Relaxed structures from a DFT study of Ti(CH3)2Cp2 adsorbed on Al-terminated Al3Ti(110)

They can include metastable forms and reference structures, such as a clean host or a free molecule. Learned potentials proposed many of the starting structures, and made any amorphous part.

A slab (Al88C12H16Ti25, net moment 1 μB), relaxed in rev-vdW-DF2 with the first 64 atoms held:
141
Lattice="13.8447 0 0 -3.1364 13.4847 0 0 0 27.5" pbc="T T F"
Al 2.4 0.843 6
Al 9.322 0.843 6
Al 0.277 2.528 6
Al 7.2 2.528 6
Al 5.077 4.214 6
Al 11.999 4.214 6
Al 2.954 5.9 6
Al 9.877 5.9 6
Al 0.832 7.585 6
Al 7.754 7.585 6
Al -1.291 9.271 6
Al 5.631 9.271 6
Al 3.509 10.956 6
Al 10.431 10.956 6
Al 1.386 12.642 6
Al 8.309 12.642 6
Al 0 0 7.355
Ti 6.922 0 7.355
Al 4.8 1.686 7.355
Ti 11.722 1.686 7.355
Ti 2.677 3.371 7.355
Al 9.599 3.371 7.355
Al 0.554 5.057 7.355
Ti 7.477 5.057 7.355
Ti -1.568 6.742 7.355
Al 5.354 6.742 7.355
Ti 3.232 8.428 7.355
Al 10.154 8.428 7.355
Al 1.109 10.114 7.355
Ti 8.031 10.114 7.355
Ti -1.014 11.799 7.355
Al 5.909 11.799 7.355
Al 2.4 0.843 8.71
Al 9.322 0.843 8.71
Al 0.277 2.528 8.71
Al 7.2 2.528 8.71
Al 5.077 4.214 8.71
Al 11.999 4.214 8.71
Al 2.954 5.9 8.71
Al 9.877 5.9 8.71
Al 0.832 7.585 8.71
Al 7.754 7.585 8.71
Al -1.291 9.271 8.71
Al 5.631 9.271 8.71
Al 3.509 10.956 8.71
Al 10.431 10.956 8.71
Al 1.386 12.642 8.71
Al 8.309 12.642 8.71
Ti 0 0 10.066
Al 6.922 0 10.066
Ti 4.8 1.686 10.066
Al 11.722 1.686 10.066
Al 2.677 3.371 10.066
Ti 9.599 3.371 10.066
Ti 0.554 5.057 10.066
Al 7.477 5.057 10.066
Al -1.568 6.742 10.066
Ti 5.354 6.742 10.066
Al 3.232 8.428 10.066
Ti 10.154 8.428 10.066
Ti 1.109 10.114 10.066
Al 8.031 10.114 10.066
Al -1.014 11.799 10.066
Ti 5.909 11.799 10.066
Al 2.405 0.837 11.415
Al 0.285 2.524 11.373
Al 7.201 2.534 11.375
Al 5.074 4.215 11.415
Al 2.95 5.9 11.415
Al 9.872 5.898 11.379
Al 0.828 7.582 11.419
Al 7.753 7.589 11.415
Al -1.289 9.266 11.416
Al 5.63 9.275 11.415
Al 3.511 10.961 11.419
Al 10.437 10.952 11.415
Al 1.391 12.641 11.416
Al 8.315 12.636 11.379
Al 9.331 0.851 11.467
Al 11.994 4.205 11.468
Ti 11.758 1.658 12.734
Ti 6.926 0.022 12.781
Ti 2.679 3.373 12.775
Ti 7.473 5.06 12.78
Ti 12.255 6.733 12.782
Ti 3.228 8.43 12.785
Ti 8.029 10.113 12.777
Ti -1.004 11.791 12.781
Al 4.782 1.679 12.948
Al 9.623 3.352 12.948
Al 10.155 8.444 12.95
Al -3.113 13.464 12.945
Al 0.521 5.034 13.006
Al 5.348 6.747 12.964
Al 1.11 10.112 12.97
Al 5.923 11.836 13.008
Al 0.302 2.497 13.98
Al 7.156 2.532 13.99
Al 9.866 5.936 13.998
Al 8.344 12.633 13.991
Al 2.411 0.831 14.065
Al 5.063 4.224 14.064
Al 2.947 5.908 14.059
Al 0.817 7.578 14.066
Al 7.742 7.596 14.064
Al -1.291 9.258 14.064
Al 5.623 9.276 14.06
Al 10.443 10.949 14.065
Al 3.512 10.972 14.066
Al 1.399 12.644 14.063
Al 9.345 0.871 14.294
Al 11.979 4.174 14.301
C 9.52 1.264 16.328
H 10.614 1.406 16.33
C 11.69 3.923 16.338
H 13.168 1.027 16.469
H 8.939 2.169 16.518
H 12.055 2.889 16.457
H 10.609 4.044 16.473
H 9.189 0.413 16.936
H 12.264 4.636 16.943
C 12.84 0.976 17.509
H 8.266 12.751 17.458
H 8.546 4.001 17.71
C 11.921 0.031 18.033
Ti 10.992 2.247 18.331
H 0.167 2.612 18.505
C 13.287 1.805 18.58
C 9.12 3.675 18.576
H 10.646 5.299 18.785
H 8.107 1.761 19.17
C 10.217 4.369 19.15
C 8.883 2.501 19.348
C 11.777 0.277 19.414
C 12.635 1.363 19.757
H 8.002 13.206 20.096
C 10.672 3.625 20.259
C 9.842 2.474 20.387
H 12.771 1.774 20.753
H 11.507 3.89 20.902
H 9.937 1.705 21.148

A slab (Al88C12H16Ti25), relaxed in rev-vdW-DF2 with the first 64 atoms held:
141
Lattice="13.8447 0 0 -3.1364 13.4847 0 0 0 27.5" pbc="T T F"
Al 2.4 0.843 6
Al 9.322 0.843 6
Al 0.277 2.528 6
Al 7.2 2.528 6
Al 5.077 4.214 6
Al 11.999 4.214 6
Al 2.954 5.9 6
Al 9.877 5.9 6
Al 0.832 7.585 6
Al 7.754 7.585 6
Al -1.291 9.271 6
Al 5.631 9.271 6
Al 3.509 10.956 6
Al 10.431 10.956 6
Al 1.386 12.642 6
Al 8.309 12.642 6
Al 0 0 7.355
Ti 6.922 0 7.355
Al 4.8 1.686 7.355
Ti 11.722 1.686 7.355
Ti 2.677 3.371 7.355
Al 9.599 3.371 7.355
Al 0.554 5.057 7.355
Ti 7.477 5.057 7.355
Ti -1.568 6.742 7.355
Al 5.354 6.742 7.355
Ti 3.232 8.428 7.355
Al 10.154 8.428 7.355
Al 1.109 10.114 7.355
Ti 8.031 10.114 7.355
Ti -1.014 11.799 7.355
Al 5.909 11.799 7.355
Al 2.4 0.843 8.71
Al 9.322 0.843 8.71
Al 0.277 2.528 8.71
Al 7.2 2.528 8.71
Al 5.077 4.214 8.71
Al 11.999 4.214 8.71
Al 2.954 5.9 8.71
Al 9.877 5.9 8.71
Al 0.832 7.585 8.71
Al 7.754 7.585 8.71
Al -1.291 9.271 8.71
Al 5.631 9.271 8.71
Al 3.509 10.956 8.71
Al 10.431 10.956 8.71
Al 1.386 12.642 8.71
Al 8.309 12.642 8.71
Ti 0 0 10.066
Al 6.922 0 10.066
Ti 4.8 1.686 10.066
Al 11.722 1.686 10.066
Al 2.677 3.371 10.066
Ti 9.599 3.371 10.066
Ti 0.554 5.057 10.066
Al 7.477 5.057 10.066
Al -1.568 6.742 10.066
Ti 5.354 6.742 10.066
Al 3.232 8.428 10.066
Ti 10.154 8.428 10.066
Ti 1.109 10.114 10.066
Al 8.031 10.114 10.066
Al -1.014 11.799 10.066
Ti 5.909 11.799 10.066
Al 2.399 0.844 11.415
Al 9.323 0.843 11.416
Al 0.277 2.528 11.415
Al 7.199 2.529 11.416
Al 5.078 4.216 11.412
Al 12 4.213 11.415
Al 2.954 5.902 11.417
Al 9.879 5.9 11.416
Al 0.832 7.585 11.414
Al 7.757 7.585 11.392
Al -1.291 9.271 11.417
Al 5.631 9.268 11.422
Al 3.506 10.959 11.391
Al 10.431 10.957 11.416
Al 1.384 12.643 11.415
Al 8.308 12.64 11.418
Ti 6.923 0.003 12.78
Ti 11.722 1.684 12.783
Ti 2.678 3.374 12.784
Ti 7.477 5.058 12.782
Ti -1.566 6.74 12.782
Ti 3.23 8.439 12.768
Ti 8.032 10.105 12.781
Ti -1.015 11.801 12.783
Al -0.001 0 12.966
Al 4.799 1.686 12.962
Al 9.601 3.371 12.963
Al 0.556 5.057 12.964
Al 5.362 6.765 12.968
Al 10.167 8.432 12.956
Al 1.1 10.112 12.96
Al 5.909 11.792 12.986
Al 7.783 7.584 14.016
Al 3.495 10.969 14.011
Al 2.398 0.845 14.063
Al 9.326 0.845 14.065
Al 0.278 2.529 14.062
Al 7.2 2.531 14.067
Al 5.072 4.212 14.055
Al 12.003 4.211 14.062
Al 2.956 5.911 14.06
Al 9.886 5.896 14.063
Al 0.832 7.585 14.057
Al -1.289 9.272 14.069
Al 10.428 10.954 14.064
Al 1.381 12.645 14.063
Al 8.31 12.637 14.067
Al 5.643 9.276 14.151
H 4.804 8.324 15.971
H 2.501 9.185 16.411
H 5.759 6.146 16.484
H 6.489 8.635 16.65
H 5.261 9.994 16.606
C 5.43 8.912 16.67
H 3.36 5.51 17.517
C 5.493 6.168 17.54
C 2.583 9.158 17.498
H 1.663 7.189 17.999
H 3.62 11.081 17.972
C 4.226 5.847 18.083
C 2.157 8.099 18.331
C 3.166 10.155 18.319
H 7.372 6.885 18.506
Ti 4.533 8.161 18.539
C 6.345 6.541 18.605
C 4.306 6.001 19.495
H 6.93 9.024 19.543
H 5.784 10.399 19.493
C 2.477 8.443 19.674
C 5.895 9.335 19.749
C 3.092 9.72 19.662
C 5.616 6.433 19.814
H 3.508 5.803 20.204
H 3.453 10.263 20.53
H 2.262 7.849 20.558
H 5.991 6.664 20.807
H 5.721 9.227 20.832

A slab (Al88C12H16Ti25, net moment 0.2 μB), relaxed in rev-vdW-DF2 with the first 64 atoms held:
141
Lattice="13.8447 0 0 -3.1364 13.4847 0 0 0 27.5" pbc="T T F"
Al 2.4 0.843 6
Al 9.322 0.843 6
Al 0.277 2.528 6
Al 7.2 2.528 6
Al 5.077 4.214 6
Al 11.999 4.214 6
Al 2.954 5.9 6
Al 9.877 5.9 6
Al 0.832 7.585 6
Al 7.754 7.585 6
Al -1.291 9.271 6
Al 5.631 9.271 6
Al 3.509 10.956 6
Al 10.431 10.956 6
Al 1.386 12.642 6
Al 8.309 12.642 6
Al 0 0 7.355
Ti 6.922 0 7.355
Al 4.8 1.686 7.355
Ti 11.722 1.686 7.355
Ti 2.677 3.371 7.355
Al 9.599 3.371 7.355
Al 0.554 5.057 7.355
Ti 7.477 5.057 7.355
Ti -1.568 6.742 7.355
Al 5.354 6.742 7.355
Ti 3.232 8.428 7.355
Al 10.154 8.428 7.355
Al 1.109 10.114 7.355
Ti 8.031 10.114 7.355
Ti -1.014 11.799 7.355
Al 5.909 11.799 7.355
Al 2.4 0.843 8.71
Al 9.322 0.843 8.71
Al 0.277 2.528 8.71
Al 7.2 2.528 8.71
Al 5.077 4.214 8.71
Al 11.999 4.214 8.71
Al 2.954 5.9 8.71
Al 9.877 5.9 8.71
Al 0.832 7.585 8.71
Al 7.754 7.585 8.71
Al -1.291 9.271 8.71
Al 5.631 9.271 8.71
Al 3.509 10.956 8.71
Al 10.431 10.956 8.71
Al 1.386 12.642 8.71
Al 8.309 12.642 8.71
Ti 0 0 10.066
Al 6.922 0 10.066
Ti 4.8 1.686 10.066
Al 11.722 1.686 10.066
Al 2.677 3.371 10.066
Ti 9.599 3.371 10.066
Ti 0.554 5.057 10.066
Al 7.477 5.057 10.066
Al -1.568 6.742 10.066
Ti 5.354 6.742 10.066
Al 3.232 8.428 10.066
Ti 10.154 8.428 10.066
Ti 1.109 10.114 10.066
Al 8.031 10.114 10.066
Al -1.014 11.799 10.066
Ti 5.909 11.799 10.066
Al 2.399 0.847 11.417
Al 9.325 0.842 11.415
Al 0.277 2.528 11.413
Al 7.204 2.526 11.382
Al 11.999 4.215 11.416
Al 2.949 5.905 11.373
Al 9.876 5.901 11.415
Al 0.827 7.587 11.416
Al 7.753 7.582 11.418
Al -1.292 9.273 11.415
Al 5.631 9.27 11.415
Al 3.508 10.958 11.415
Al 10.431 10.956 11.415
Al 1.387 12.648 11.412
Al 8.309 12.64 11.414
Al 5.075 4.212 11.456
Ti 6.924 0.001 12.782
Ti 11.725 1.682 12.781
Ti 2.666 3.389 12.763
Ti 7.485 5.046 12.773
Ti 12.273 6.746 12.783
Ti 3.23 8.434 12.778
Ti 8.029 10.11 12.784
Ti -1.013 11.806 12.785
Al 0.002 0.002 12.964
Al 4.813 1.729 12.976
Al 9.62 3.377 12.95
Al 0.535 5.054 12.955
Al 5.347 6.719 12.983
Al 10.152 8.428 12.967
Al 1.106 10.118 12.962
Al 5.91 11.798 12.963
Al 7.242 2.526 13.999
Al 2.922 5.92 13.979
Al 9.335 0.837 14.061
Al 2.405 0.865 14.06
Al 0.274 2.528 14.053
Al 12 4.216 14.07
Al 9.872 5.896 14.063
Al 0.819 7.594 14.062
Al 7.752 7.574 14.067
Al -1.295 9.277 14.062
Al 5.634 9.271 14.062
Al 3.508 10.96 14.067
Al 10.431 10.958 14.063
Al 1.38 12.644 14.053
Al 8.312 12.637 14.061
Al 5.103 4.235 14.261
H 4.062 3.326 16.224
H 1.772 4.136 16.349
C 4.883 4.063 16.338
H 5.151 1.166 16.447
H 5.827 3.686 16.736
H 4.588 5.059 16.676
C 1.91 4.158 17.432
C 4.91 1.245 17.508
H 2.801 0.524 17.577
H 2.9 6.138 17.77
C 3.668 0.921 18.101
H 1.07 2.194 18.068
C 2.507 5.209 18.178
C 1.553 3.131 18.333
H 6.793 2.071 18.382
Ti 3.929 3.27 18.417
C 5.775 1.716 18.525
H 5.164 5.6 19.214
H 6.351 4.264 19.279
C 3.776 1.169 19.498
C 5.314 4.55 19.511
C 2.508 4.836 19.543
C 1.929 3.547 19.643
C 5.077 1.663 19.758
H 3.002 0.989 20.238
H 2.892 5.429 20.366
H 1.768 2.994 20.564
H 5.187 4.489 20.604
H 5.47 1.96 20.726

A slab (Al88C12H16Ti25), relaxed in rev-vdW-DF2 with the first 64 atoms held:
141
Lattice="13.8447 0 0 -3.1364 13.4847 0 0 0 27.5" pbc="T T F"
Al 2.4 0.843 6
Al 9.322 0.843 6
Al 0.277 2.528 6
Al 7.2 2.528 6
Al 5.077 4.214 6
Al 11.999 4.214 6
Al 2.954 5.9 6
Al 9.877 5.9 6
Al 0.832 7.585 6
Al 7.754 7.585 6
Al -1.291 9.271 6
Al 5.631 9.271 6
Al 3.509 10.956 6
Al 10.431 10.956 6
Al 1.386 12.642 6
Al 8.309 12.642 6
Al 0 0 7.355
Ti 6.922 0 7.355
Al 4.8 1.686 7.355
Ti 11.722 1.686 7.355
Ti 2.677 3.371 7.355
Al 9.599 3.371 7.355
Al 0.554 5.057 7.355
Ti 7.477 5.057 7.355
Ti -1.568 6.742 7.355
Al 5.354 6.742 7.355
Ti 3.232 8.428 7.355
Al 10.154 8.428 7.355
Al 1.109 10.114 7.355
Ti 8.031 10.114 7.355
Ti -1.014 11.799 7.355
Al 5.909 11.799 7.355
Al 2.4 0.843 8.71
Al 9.322 0.843 8.71
Al 0.277 2.528 8.71
Al 7.2 2.528 8.71
Al 5.077 4.214 8.71
Al 11.999 4.214 8.71
Al 2.954 5.9 8.71
Al 9.877 5.9 8.71
Al 0.832 7.585 8.71
Al 7.754 7.585 8.71
Al -1.291 9.271 8.71
Al 5.631 9.271 8.71
Al 3.509 10.956 8.71
Al 10.431 10.956 8.71
Al 1.386 12.642 8.71
Al 8.309 12.642 8.71
Ti 0 0 10.066
Al 6.922 0 10.066
Ti 4.8 1.686 10.066
Al 11.722 1.686 10.066
Al 2.677 3.371 10.066
Ti 9.599 3.371 10.066
Ti 0.554 5.057 10.066
Al 7.477 5.057 10.066
Al -1.568 6.742 10.066
Ti 5.354 6.742 10.066
Al 3.232 8.428 10.066
Ti 10.154 8.428 10.066
Ti 1.109 10.114 10.066
Al 8.031 10.114 10.066
Al -1.014 11.799 10.066
Ti 5.909 11.799 10.066
Al 2.4 0.842 11.415
Al 9.323 0.843 11.415
Al 0.277 2.528 11.416
Al 7.2 2.527 11.415
Al 5.08 4.213 11.416
Al 12 4.215 11.418
Al 2.957 5.896 11.387
Al 9.877 5.899 11.416
Al 0.833 7.587 11.422
Al 7.754 7.585 11.417
Al -1.294 9.271 11.395
Al 5.631 9.271 11.413
Al 3.509 10.954 11.417
Al 10.429 10.956 11.415
Al 1.386 12.639 11.414
Al 8.308 12.643 11.415
Ti 11.723 1.687 12.783
Ti 2.677 3.366 12.78
Ti 7.479 5.055 12.783
Ti -1.568 6.75 12.781
Ti 3.235 8.415 12.767
Ti 8.03 10.115 12.782
Ti -1.014 11.797 12.783
Ti 3.786 13.481 12.784
Al -0.001 0 12.963
Al 4.801 1.683 12.963
Al 9.601 3.371 12.966
Al 0.555 5.063 12.985
Al 5.364 6.744 12.959
Al 10.143 8.424 12.956
Al 1.103 10.089 12.971
Al 5.908 11.799 12.964
Al 2.97 5.883 14.002
Al -1.317 9.27 14.021
Al 2.4 0.839 14.066
Al 9.322 0.842 14.063
Al 0.275 2.525 14.065
Al 7.202 2.525 14.063
Al 5.084 4.21 14.064
Al 11.999 4.217 14.067
Al 9.881 5.901 14.064
Al 7.753 7.583 14.069
Al 5.633 9.272 14.054
Al 3.508 10.943 14.06
Al 10.424 10.959 14.063
Al 1.391 12.641 14.059
Al 8.306 12.644 14.062
Al 0.823 7.577 14.152
H 1.69 8.492 15.97
H 4.019 7.67 16.324
H 1.242 6.804 16.566
H 0.736 10.655 16.57
C 1.075 7.884 16.663
H 0.017 8.164 16.672
C 3.958 7.647 17.413
C 1.027 10.599 17.618
H 3.154 11.272 17.564
H 2.946 5.694 17.817
H 4.874 9.598 17.987
C 2.306 10.91 18.14
C 3.396 6.609 18.197
C 4.393 8.669 18.285
Ti 2.02 8.58 18.531
H -0.824 9.84 18.606
C 0.203 10.187 18.69
H 0.805 6.309 19.454
C 2.261 10.708 19.549
C 3.491 6.983 19.558
H -0.344 7.677 19.579
C 4.098 8.263 19.617
C 0.698 7.365 19.744
C 0.961 10.259 19.885
H 3.077 10.884 20.244
H 3.149 6.399 20.406
H 4.324 8.818 20.523
H 0.905 7.442 20.824
H 0.611 9.996 20.879
